Relaxed structures from a DFT study of Ta on W's site at the top of the slip by 1/2[1-11] on (110) in W (Im-3m)

They can include metastable forms and reference structures, such as a clean host or a free molecule. Learned potentials proposed many of the starting structures, and made any amorphous part.

A guest at one site (TaW119), relaxed in r2SCAN with the slip held:
120
Lattice="7.3183 -5.1748 0 1.8296 10.3497 0 0.4574 -1.2937 22.5901" pbc="T T T"
W 5.489 -3.881 1.027
W 1.829 -1.293 1.027
W 4.574 -1.294 1.027
W 7.318 -1.294 1.027
W 0.915 1.294 1.027
W 3.659 1.294 1.027
W 6.404 1.293 1.028
W 2.744 3.881 1.027
W 5.489 3.881 1.026
W 8.233 3.881 1.026
W 1.83 6.469 1.026
W 4.574 6.468 1.028
W 7.319 -5.175 3.269
W 3.659 -2.587 3.268
W 6.403 -2.588 3.269
W 2.745 0 3.269
W 5.489 0 3.268
W 8.234 -0.001 3.269
W 1.829 2.587 3.269
W 4.573 2.588 3.269
W 7.318 2.588 3.267
W 3.66 5.175 3.268
W 6.404 5.175 3.27
W 2.744 7.763 3.269
W 5.489 -3.88 5.506
W 1.832 -1.295 5.506
W 4.574 -1.294 5.507
W 7.316 -1.293 5.506
W 0.915 1.294 5.506
W 3.659 1.293 5.505
W 6.403 1.294 5.505
W 2.743 3.879 5.509
W 5.489 3.881 5.507
W 8.235 3.883 5.509
W 1.829 6.468 5.505
W 4.574 6.468 5.505
W 7.316 -5.182 7.734
W 3.663 -2.589 7.736
W 6.406 -2.59 7.747
W 2.741 0.003 7.747
W 5.484 0.002 7.735
W 8.23 0.004 7.737
W 1.832 2.595 7.734
W 4.574 2.588 7.739
W 7.317 2.585 7.738
W 3.66 5.177 7.738
W 6.403 5.174 7.738
W 2.747 7.758 7.737
W 5.467 -3.885 10
W 1.843 -1.337 9.978
W 4.573 -1.294 9.979
W 7.305 -1.25 9.978
Ta 0.915 1.295 10.03
W 3.681 1.298 10
W 6.401 1.304 9.982
W 2.743 3.889 9.979
W 5.489 3.881 9.978
W 8.234 3.873 9.979
W 1.83 6.467 9.987
W 4.576 6.458 9.982
W 3.201 -1.284 12.417
W 5.946 -1.303 12.417
W 5.042 1.291 12.432
W 7.777 1.291 12.421
W 1.375 3.867 12.413
W 4.119 3.88 12.416
W 6.858 3.883 12.415
W 3.201 6.472 12.42
W 5.937 6.472 12.432
W 2.284 9.069 12.414
W 6.846 -3.887 12.46
W 2.302 1.298 12.459
W 5.027 -2.583 14.67
W 7.775 -2.584 14.675
W 1.374 -0.004 14.675
W 4.121 -0.004 14.67
W 6.866 -0.003 14.664
W 3.203 2.589 14.668
W 5.948 2.588 14.665
W 8.689 2.588 14.662
W 2.288 5.174 14.663
W 5.03 5.174 14.665
W 7.775 5.173 14.667
W 4.112 7.765 14.664
W 6.859 -3.881 16.901
W 3.202 -1.294 16.902
W 5.946 -1.293 16.902
W 2.288 1.294 16.901
W 5.032 1.293 16.898
W 7.776 1.294 16.898
W 1.374 3.881 16.9
W 4.117 3.881 16.9
W 6.86 3.881 16.9
W 3.201 6.469 16.897
W 5.945 6.469 16.898
W 2.285 9.056 16.9
W 5.031 -2.588 19.138
W 7.776 -2.587 19.138
W 1.372 0 19.138
W 4.116 0 19.138
W 6.861 0 19.137
W 3.202 2.588 19.138
W 5.947 2.587 19.138
W 8.691 2.587 19.138
W 2.287 5.175 19.138
W 5.031 5.175 19.138
W 7.775 5.175 19.138
W 4.116 7.762 19.137
W 6.861 -3.881 21.38
W 3.201 -1.294 21.379
W 5.946 -1.294 21.379
W 2.287 1.294 21.38
W 5.032 1.294 21.38
W 7.776 1.294 21.379
W 1.372 3.881 21.379
W 4.117 3.881 21.379
W 6.86 3.881 21.379
W 3.202 6.468 21.38
W 5.946 6.469 21.38
W 2.287 9.056 21.379

A guest at one site (TaW119), relaxed in r2SCAN with the slip held:
120
Lattice="7.3183 -5.1748 0 1.8296 10.3497 0 0.4574 -1.2937 22.5901" pbc="T T T"
W 5.489 -3.881 1.025
W 1.83 -1.294 1.025
W 4.574 -1.294 1.025
W 7.319 -1.294 1.027
W 0.915 1.294 1.026
W 3.659 1.294 1.027
W 6.404 1.293 1.025
W 2.744 3.881 1.025
W 5.489 3.881 1.027
W 8.233 3.881 1.026
W 1.829 6.469 1.027
W 4.574 6.469 1.025
W 7.318 -5.175 3.265
W 3.659 -2.587 3.266
W 6.402 -2.586 3.266
W 2.746 -0.001 3.266
W 5.489 0 3.268
W 8.233 0 3.269
W 1.829 2.587 3.271
W 4.574 2.587 3.269
W 7.318 2.588 3.271
W 3.659 5.175 3.268
W 6.402 5.176 3.266
W 2.745 7.761 3.266
W 5.487 -3.88 5.506
W 1.832 -1.295 5.506
W 4.574 -1.295 5.503
W 7.317 -1.291 5.507
W 0.921 1.302 5.494
W 3.663 1.293 5.506
W 6.401 1.291 5.508
W 2.746 3.884 5.508
W 5.485 3.881 5.506
W 8.227 3.873 5.494
W 1.831 6.466 5.507
W 4.574 6.47 5.503
Ta 7.318 -5.175 7.745
W 3.659 -2.587 7.745
W 6.398 -2.572 7.745
W 2.762 0 7.742
W 5.486 -0.003 7.743
W 8.233 0 7.743
W 1.833 2.591 7.743
W 4.574 2.587 7.743
W 7.315 2.584 7.743
W 3.662 5.177 7.743
W 6.386 5.175 7.742
W 2.75 7.747 7.745
W 5.489 -3.882 9.992
W 1.83 -1.293 9.992
W 4.575 -1.296 9.992
W 7.318 -1.293 9.987
W 0.924 1.298 10.008
W 3.665 1.292 9.987
W 6.401 1.292 9.985
W 2.747 3.883 9.985
W 5.483 3.883 9.988
W 8.225 3.878 10.008
W 1.829 6.467 9.987
W 4.573 6.471 9.993
W 6.856 -3.885 12.433
W 3.203 -1.294 12.428
W 5.946 -1.294 12.425
W 2.287 1.296 12.427
W 5.032 1.293 12.422
W 7.777 1.294 12.422
W 1.371 3.881 12.422
W 4.116 3.882 12.423
W 6.861 3.879 12.427
W 3.202 6.469 12.424
W 5.946 6.469 12.428
W 2.291 9.06 12.434
W 5.031 -2.587 14.667
W 7.776 -2.587 14.666
W 1.373 0 14.668
W 4.117 0 14.665
W 6.861 0 14.665
W 3.202 2.587 14.665
W 5.946 2.587 14.665
W 8.691 2.587 14.666
W 2.286 5.175 14.665
W 5.031 5.175 14.665
W 7.775 5.175 14.668
W 4.117 7.762 14.667
W 6.861 -3.881 16.899
W 3.202 -1.294 16.899
W 5.947 -1.293 16.899
W 2.288 1.294 16.899
W 5.032 1.294 16.898
W 7.775 1.294 16.899
W 1.372 3.881 16.898
W 4.116 3.881 16.898
W 6.86 3.881 16.899
W 3.201 6.468 16.898
W 5.946 6.469 16.899
W 2.287 9.056 16.9
W 5.032 -2.587 19.137
W 7.776 -2.587 19.137
W 1.372 0 19.137
W 4.117 0 19.137
W 6.861 0 19.136
W 3.202 2.587 19.136
W 5.946 2.587 19.137
W 8.69 2.587 19.137
W 2.287 5.175 19.137
W 5.031 5.175 19.137
W 7.776 5.175 19.137
W 4.116 7.762 19.137
W 6.861 -3.881 21.378
W 3.202 -1.294 21.378
W 5.946 -1.294 21.379
W 2.287 1.294 21.378
W 5.031 1.294 21.377
W 7.776 1.294 21.378
W 1.372 3.881 21.377
W 4.116 3.881 21.379
W 6.861 3.881 21.378
W 3.201 6.469 21.378
W 5.946 6.469 21.378
W 2.287 9.056 21.378

A guest at one site (TaW119), relaxed in r2SCAN with the slip held:
120
Lattice="7.3183 -5.1748 0 1.8296 10.3497 0 0.4574 -1.2937 22.5901" pbc="T T T"
W 5.487 -3.88 1.023
W 1.831 -1.295 1.023
W 4.574 -1.294 1.023
W 7.317 -1.293 1.023
W 0.915 1.294 1.022
W 3.661 1.293 1.023
W 6.404 1.294 1.025
W 2.744 3.88 1.028
W 5.489 3.881 1.026
W 8.233 3.882 1.028
W 1.83 6.469 1.026
W 4.574 6.468 1.025
W 7.312 -5.183 3.256
W 3.66 -2.587 3.265
W 6.402 -2.586 3.267
W 2.746 -0.001 3.267
W 5.488 -0.001 3.265
W 8.232 0.003 3.269
W 1.836 2.596 3.256
W 4.577 2.587 3.268
W 7.316 2.584 3.27
W 3.662 5.178 3.27
W 6.4 5.175 3.269
W 2.745 7.759 3.269
W 5.471 -3.88 5.51
W 1.836 -1.309 5.51
W 4.574 -1.294 5.51
W 7.312 -1.278 5.51
Ta 0.915 1.294 5.511
W 3.677 1.293 5.51
W 6.401 1.291 5.51
W 2.747 3.884 5.51
W 5.489 3.881 5.51
W 8.231 3.878 5.51
W 1.83 6.469 5.51
W 4.576 6.471 5.51
W 6.402 -2.587 7.749
W 2.746 -0.001 7.749
W 8.232 0.003 7.747
W 4.578 2.587 7.747
W 7.316 2.584 7.745
W 3.662 5.178 7.745
W 6.399 5.175 7.747
W 2.746 7.759 7.747
W 7.311 -5.183 7.761
W 3.659 -2.586 7.751
W 5.489 -0.001 7.751
W 1.836 2.595 7.761
W 5.486 -3.878 9.993
W 1.83 -1.294 9.992
W 4.574 -1.294 9.991
W 7.318 -1.294 9.992
W 0.915 1.294 9.995
W 3.662 1.291 9.993
W 6.405 1.293 9.989
W 2.744 3.881 9.983
W 5.489 3.881 9.986
W 8.234 3.882 9.983
W 1.829 6.469 9.987
W 4.573 6.469 9.989
W 6.861 -3.881 12.427
W 3.202 -1.293 12.427
W 5.945 -1.295 12.426
W 2.287 1.294 12.426
W 5.032 1.294 12.425
W 7.776 1.294 12.423
W 1.372 3.882 12.422
W 4.116 3.88 12.421
W 6.861 3.882 12.421
W 3.202 6.468 12.423
W 5.946 6.468 12.425
W 2.287 9.056 12.422
W 5.031 -2.587 14.666
W 7.776 -2.587 14.665
W 1.372 0 14.665
W 4.117 0 14.665
W 6.861 0 14.664
W 3.202 2.588 14.665
W 5.946 2.588 14.664
W 8.69 2.588 14.664
W 2.287 5.175 14.664
W 5.031 5.175 14.664
W 7.776 5.175 14.664
W 4.116 7.762 14.664
W 6.861 -3.881 16.898
W 3.202 -1.294 16.898
W 5.946 -1.294 16.897
W 2.287 1.294 16.897
W 5.032 1.294 16.897
W 7.776 1.294 16.896
W 1.372 3.881 16.897
W 4.117 3.881 16.897
W 6.861 3.881 16.897
W 3.202 6.468 16.897
W 5.946 6.468 16.897
W 2.287 9.056 16.897
W 5.031 -2.587 19.135
W 7.776 -2.587 19.135
W 1.372 0 19.136
W 4.117 0 19.135
W 6.861 0 19.136
W 3.202 2.587 19.136
W 5.946 2.587 19.135
W 8.69 2.587 19.135
W 2.287 5.175 19.135
W 5.031 5.175 19.136
W 7.776 5.175 19.135
W 4.116 7.762 19.135
W 6.861 -3.881 21.377
W 3.202 -1.294 21.377
W 5.946 -1.294 21.376
W 2.287 1.294 21.378
W 5.031 1.294 21.378
W 7.776 1.293 21.377
W 1.373 3.881 21.378
W 4.117 3.881 21.377
W 6.861 3.881 21.378
W 3.201 6.469 21.378
W 5.946 6.469 21.376
W 2.287 9.056 21.378

A guest at one site (TaW119), relaxed in r2SCAN with the slip held:
120
Lattice="7.3183 -5.1748 0 1.8296 10.3497 0 0.4574 -1.2937 22.5901" pbc="T T T"
W 5.487 -3.88 1.024
W 1.831 -1.295 1.024
W 4.574 -1.294 1.022
W 7.317 -1.291 1.025
W 0.921 1.302 1.012
W 3.662 1.294 1.025
W 6.401 1.291 1.027
W 2.747 3.884 1.027
W 5.485 3.881 1.025
W 8.227 3.873 1.013
W 1.83 6.465 1.025
W 4.574 6.469 1.022
Ta 7.318 -5.175 3.271
W 3.659 -2.587 3.271
W 6.397 -2.572 3.271
W 2.762 0 3.271
W 5.487 -0.002 3.271
W 8.233 0 3.271
W 1.832 2.59 3.271
W 4.574 2.587 3.271
W 7.316 2.584 3.271
W 3.661 5.177 3.271
W 6.386 5.176 3.271
W 2.751 7.746 3.271
W 5.488 -3.881 5.514
W 1.831 -1.294 5.514
W 4.574 -1.294 5.517
W 7.317 -1.291 5.513
W 0.922 1.302 5.526
W 3.663 1.294 5.513
W 6.401 1.291 5.512
W 2.747 3.884 5.512
W 5.485 3.881 5.513
W 8.226 3.873 5.526
W 1.83 6.465 5.513
W 4.574 6.469 5.517
W 3.659 -2.587 7.75
W 6.403 -2.586 7.75
W 2.746 -0.001 7.75
W 5.489 0 7.747
W 8.233 0 7.746
W 1.829 2.587 7.745
W 4.574 2.587 7.746
W 7.319 2.588 7.745
W 3.659 5.174 7.747
W 6.402 5.176 7.749
W 2.745 7.761 7.75
W 7.318 -5.175 7.751
W 5.489 -3.881 9.989
W 1.829 -1.294 9.989
W 4.574 -1.294 9.989
W 7.319 -1.293 9.987
W 0.915 1.295 9.988
W 3.659 1.295 9.987
W 6.403 1.293 9.989
W 2.745 3.882 9.989
W 5.489 3.88 9.987
W 8.233 3.88 9.988
W 1.829 6.468 9.987
W 4.574 6.469 9.989
W 6.861 -3.881 12.423
W 3.202 -1.294 12.423
W 5.947 -1.294 12.423
W 2.287 1.293 12.423
W 5.031 1.293 12.423
W 7.776 1.294 12.424
W 1.372 3.881 12.423
W 4.116 3.882 12.423
W 6.861 3.882 12.423
W 3.201 6.468 12.423
W 5.946 6.469 12.423
W 2.287 9.056 12.423
W 5.031 -2.587 14.663
W 7.776 -2.587 14.664
W 1.372 0 14.663
W 4.117 0 14.664
W 6.861 0 14.663
W 3.202 2.587 14.663
W 5.946 2.588 14.663
W 8.69 2.587 14.663
W 2.287 5.175 14.664
W 5.031 5.175 14.663
W 7.776 5.175 14.663
W 4.116 7.762 14.664
W 6.861 -3.881 16.896
W 3.202 -1.294 16.896
W 5.946 -1.294 16.896
W 2.287 1.294 16.896
W 5.031 1.294 16.895
W 7.776 1.294 16.896
W 1.372 3.881 16.895
W 4.116 3.881 16.896
W 6.861 3.881 16.896
W 3.202 6.469 16.896
W 5.946 6.469 16.896
W 2.287 9.056 16.896
W 5.031 -2.587 19.133
W 7.776 -2.588 19.135
W 1.372 0 19.135
W 4.116 0 19.135
W 6.861 0 19.134
W 3.202 2.587 19.134
W 5.947 2.587 19.135
W 8.69 2.587 19.135
W 2.287 5.175 19.135
W 5.031 5.175 19.133
W 7.776 5.175 19.134
W 4.117 7.762 19.134
W 6.859 -3.88 21.374
W 3.203 -1.295 21.374
W 5.947 -1.293 21.377
W 2.287 1.293 21.378
W 5.031 1.294 21.377
W 7.776 1.294 21.378
W 1.372 3.881 21.377
W 4.116 3.881 21.376
W 6.859 3.882 21.374
W 3.203 6.467 21.374
W 5.946 6.469 21.374
W 2.287 9.056 21.373

A guest at one site (TaW119), relaxed in r2SCAN with the slip held:
120
Lattice="7.3183 -5.1748 0 1.8296 10.3497 0 0.4574 -1.2937 22.5901" pbc="T T T"
W 5.471 -3.881 1.028
W 1.836 -1.309 1.028
W 4.574 -1.294 1.028
W 7.312 -1.278 1.028
Ta 0.915 1.294 1.028
W 3.676 1.293 1.028
W 6.402 1.291 1.028
W 2.747 3.885 1.028
W 5.489 3.881 1.028
W 8.231 3.878 1.028
W 1.83 6.468 1.028
W 4.576 6.471 1.028
W 7.312 -5.183 3.286
W 3.659 -2.587 3.277
W 6.402 -2.586 3.275
W 2.746 -0.001 3.275
W 5.489 -0.001 3.277
W 8.232 0.003 3.274
W 1.836 2.595 3.286
W 4.577 2.588 3.274
W 7.316 2.585 3.273
W 3.661 5.178 3.273
W 6.4 5.175 3.274
W 2.745 7.759 3.274
W 5.487 -3.88 5.515
W 1.831 -1.295 5.515
W 4.574 -1.294 5.516
W 7.317 -1.293 5.515
W 0.915 1.294 5.516
W 3.661 1.293 5.515
W 6.404 1.294 5.513
W 2.744 3.881 5.511
W 5.489 3.881 5.512
W 8.234 3.881 5.511
W 1.83 6.469 5.513
W 4.574 6.468 5.513
W 7.318 -5.175 7.747
W 3.659 -2.587 7.748
W 6.403 -2.587 7.747
W 2.745 0 7.747
W 5.489 0 7.748
W 8.233 0 7.746
W 1.83 2.588 7.747
W 4.574 2.588 7.746
W 7.318 2.587 7.747
W 3.659 5.175 7.747
W 6.404 5.174 7.746
W 2.744 7.762 7.746
W 5.489 -3.882 9.987
W 1.829 -1.294 9.987
W 4.574 -1.294 9.987
W 7.319 -1.293 9.987
W 0.915 1.294 9.987
W 3.659 1.294 9.987
W 6.404 1.294 9.986
W 2.744 3.881 9.987
W 5.489 3.881 9.988
W 8.233 3.881 9.987
W 1.83 6.469 9.988
W 4.574 6.468 9.986
W 6.861 -3.881 12.422
W 3.202 -1.294 12.422
W 5.946 -1.294 12.422
W 2.287 1.294 12.422
W 5.032 1.294 12.422
W 7.776 1.293 12.422
W 1.372 3.881 12.422
W 4.116 3.881 12.422
W 6.861 3.881 12.423
W 3.201 6.469 12.423
W 5.946 6.468 12.422
W 2.287 9.056 12.422
W 5.031 -2.587 14.662
W 7.776 -2.587 14.662
W 1.372 0 14.662
W 4.117 0 14.662
W 6.861 0 14.663
W 3.202 2.587 14.662
W 5.946 2.587 14.661
W 8.69 2.587 14.662
W 2.287 5.175 14.661
W 5.031 5.175 14.663
W 7.776 5.175 14.662
W 4.116 7.762 14.662
W 6.861 -3.881 16.894
W 3.202 -1.294 16.894
W 5.946 -1.294 16.894
W 2.287 1.294 16.895
W 5.031 1.294 16.896
W 7.776 1.294 16.895
W 1.372 3.881 16.896
W 4.117 3.881 16.895
W 6.861 3.881 16.896
W 3.202 6.469 16.896
W 5.946 6.469 16.894
W 2.287 9.056 16.895
W 5.031 -2.587 19.131
W 7.774 -2.586 19.132
W 1.372 0 19.131
W 4.118 -0.001 19.132
W 6.861 0.001 19.134
W 3.201 2.587 19.136
W 5.946 2.587 19.134
W 8.691 2.588 19.136
W 2.287 5.175 19.134
W 5.031 5.174 19.134
W 7.774 5.176 19.132
W 4.118 7.761 19.132
W 6.86 -3.88 21.375
W 3.203 -1.295 21.375
W 5.946 -1.294 21.373
W 2.293 1.302 21.364
W 5.035 1.294 21.376
W 7.773 1.291 21.378
W 1.371 3.884 21.377
W 4.119 3.884 21.378
W 6.858 3.881 21.376
W 3.203 6.465 21.376
W 5.946 6.469 21.373
W 2.281 9.047 21.364
